Relaxed crystal structures

MgAu2GeS4 (I-42m), relaxed in r2SCAN:
{"group": "I-42m", "cell": {"a": 5.578, "c": 11.311}, "sites": [["Mg", "2a", 0, 0, 0], ["Au", "4d", 0, 0.5, 0.25], ["Ge", "2b", 0, 0, 0.5], ["S", "8i", 0.232, 0.232, 0.385]]}

CaAg2GeS4 (I-42m), relaxed in r2SCAN:
{"group": "I-42m", "cell": {"a": 6.072, "c": 10.34}, "sites": [["Ca", "2a", 0, 0, 0], ["Ag", "4d", 0, 0.5, 0.25], ["Ge", "2b", 0, 0, 0.5], ["S", "8i", 0.2127, 0.2127, 0.3775]]}

CaAg2GeSe4 (I-42m), relaxed in r2SCAN:
{"group": "I-42m", "cell": {"a": 6.356, "c": 10.87}, "sites": [["Ca", "2a", 0, 0, 0], ["Ag", "4d", 0, 0.5, 0.25], ["Ge", "2b", 0, 0, 0.5], ["Se", "8i", 0.2154, 0.2154, 0.3744]]}

RaAg2GeSe4 (I-42m), relaxed in r2SCAN:
{"group": "I-42m", "cell": {"a": 7.165, "c": 8.652}, "sites": [["Ra", "2a", 0, 0, 0], ["Ag", "4d", 0, 0.5, 0.25], ["Ge", "2b", 0, 0, 0.5], ["Se", "8i", 0.1908, 0.1908, 0.3429]]}

Ag2CdGeO4 (I-42m), relaxed in r2SCAN:
{"group": "I-42m", "cell": {"a": 4.732, "c": 10.701}, "sites": [["Cd", "2a", 0, 0, 0], ["Ag", "4d", 0, 0.5, 0.25], ["Ge", "2b", 0, 0, 0.5], ["O", "8i", 0.2128, 0.2128, 0.403]]}

Na2CdGeO4 (I-42m), relaxed in r2SCAN:
{"group": "I-42m", "cell": {"a": 4.736, "c": 10.234}, "sites": [["Cd", "2a", 0, 0, 0], ["Na", "4d", 0, 0.5, 0.25], ["Ge", "2b", 0, 0, 0.5], ["O", "8i", 0.2112, 0.2112, 0.3965]]}

Cu2MgGeSe4 (I-4), relaxed in r2SCAN:
{"group": "I-4", "cell": {"a": 5.647, "c": 11.357}, "sites": [["Cu", "2a", 0, 0, 0], ["Cu", "2c", 0, 0.5, 0.25], ["Mg", "2d", 0, 0.5, 0.75], ["Ge", "2b", 0, 0, 0.5], ["Se", "8g", 0.236, 0.26, 0.3794]]}
